Relaxed crystal structures

Ca2Mg3In (R-3m), relaxed in r2SCAN:
{"group": "R-3m", "cell": {"a": 6.095, "c": 15.219}, "sites": [["Ca", "6c", 0, 0, 0.3736], ["Mg", "9d", 0.5, 0, 0.5], ["In", "3a", 0, 0, 0]]}

Mg3InB4 (P-6m2), relaxed in r2SCAN:
{"group": "P-6m2", "cell": {"a": 3.142, "c": 11.761}, "sites": [["Mg", "1a", 0, 0, 0], ["Mg", "2g", 0, 0, 0.2835], ["B", "2h", "1/3", "2/3", 0.1476], ["B", "2i", "2/3", "1/3", 0.1467], ["In", "1d", "1/3", "2/3", 0.5]]}

Mg3InB5 (P-3m1), relaxed in r2SCAN:
{"group": "P-3m1", "cell": {"a": 3.101, "c": 25.563}, "sites": [["Mg", "2c", 0, 0, 0.0687], ["Mg", "2c", 0, 0, 0.2046], ["Mg", "2c", 0, 0, 0.3374], ["B", "2d", "1/3", "2/3", 0], ["B", "2d", "1/3", "2/3", 0.1372], ["B", "2d", "1/3", "2/3", 0.8629], ["B", "2d", "1/3", "2/3", 0.2736], ["B", "2d", "1/3", "2/3", 0.7263], ["In", "2d", "1/3", "2/3", 0.4418]]}

MgNb6In (Pm-3), relaxed in r2SCAN:
{"group": "Pm-3", "cell": {"a": 5.29}, "sites": [["Mg", "1a", 0, 0, 0], ["In", "1b", 0.5, 0.5, 0.5], ["Nb", "6f", 0.2471, 0, 0.5]]}

MgNb6In2 (I4/mmm), relaxed in r2SCAN:
{"group": "I4/mmm", "cell": {"a": 3.415, "c": 29.539}, "sites": [["Mg", "2a", 0, 0, 0], ["In", "4e", 0, 0, 0.4398], ["Nb", "4e", 0, 0, 0.119], ["Nb", "4e", 0, 0, 0.3316], ["Nb", "4e", 0, 0, 0.2215]]}

La6MgIn (Fm-3m), relaxed in r2SCAN:
{"group": "Fm-3m", "cell": {"a": 10.206}, "sites": [["Mg", "4a", 0, 0, 0], ["In", "4b", 0.5, 0.5, 0.5], ["La", "24d", 0, 0.25, 0.25]]}

La6MgIn (P4/mmm), relaxed in r2SCAN:
{"group": "P4/mmm", "cell": {"a": 5.12, "c": 10.158}, "sites": [["Mg", "1a", 0, 0, 0], ["In", "1b", 0, 0, 0.5], ["La", "1c", 0.5, 0.5, 0], ["La", "1d", 0.5, 0.5, 0.5], ["La", "4i", 0, 0.5, 0.2536]]}

MgZr6In (Fm-3m), relaxed in r2SCAN:
{"group": "Fm-3m", "cell": {"a": 8.941}, "sites": [["Mg", "4a", 0, 0, 0], ["In", "4b", 0.5, 0.5, 0.5], ["Zr", "24d", 0, 0.25, 0.25]]}

MgTi6In (Fm-3m), relaxed in PBEsol:
{"group": "Fm-3m", "cell": {"a": 8.215}, "sites": [["Mg", "4a", 0, 0, 0], ["In", "4b", 0.5, 0.5, 0.5], ["Ti", "24d", 0, 0.25, 0.25]]}

CaLa5In2 (I4/mmm), relaxed in r2SCAN:
{"group": "I4/mmm", "cell": {"a": 7.205, "c": 10.093}, "sites": [["Ca", "2a", 0, 0, 0], ["La", "2b", 0, 0, 0.5], ["In", "4c", 0, 0.5, 0], ["La", "8f", 0.25, 0.25, 0.25]]}

La6MgIn (P-6m2), relaxed in r2SCAN:
{"group": "P-6m2", "cell": {"a": 7.368, "c": 5.696}, "sites": [["Mg", "1c", "1/3", "2/3", 0], ["In", "1f", "2/3", "1/3", 0.5], ["La", "3j", 0.8209, 0.1791, 0], ["La", "3k", 0.1781, 0.8219, 0.5]]}

La6MgIn (P4/mmm), relaxed in r2SCAN:
{"group": "P4/mmm", "cell": {"a": 3.954, "c": 18.076}, "sites": [["Mg", "1a", 0, 0, 0], ["In", "1b", 0, 0, 0.5], ["La", "2h", 0.5, 0.5, 0.1115], ["La", "2g", 0, 0, 0.2504], ["La", "2h", 0.5, 0.5, 0.393]]}
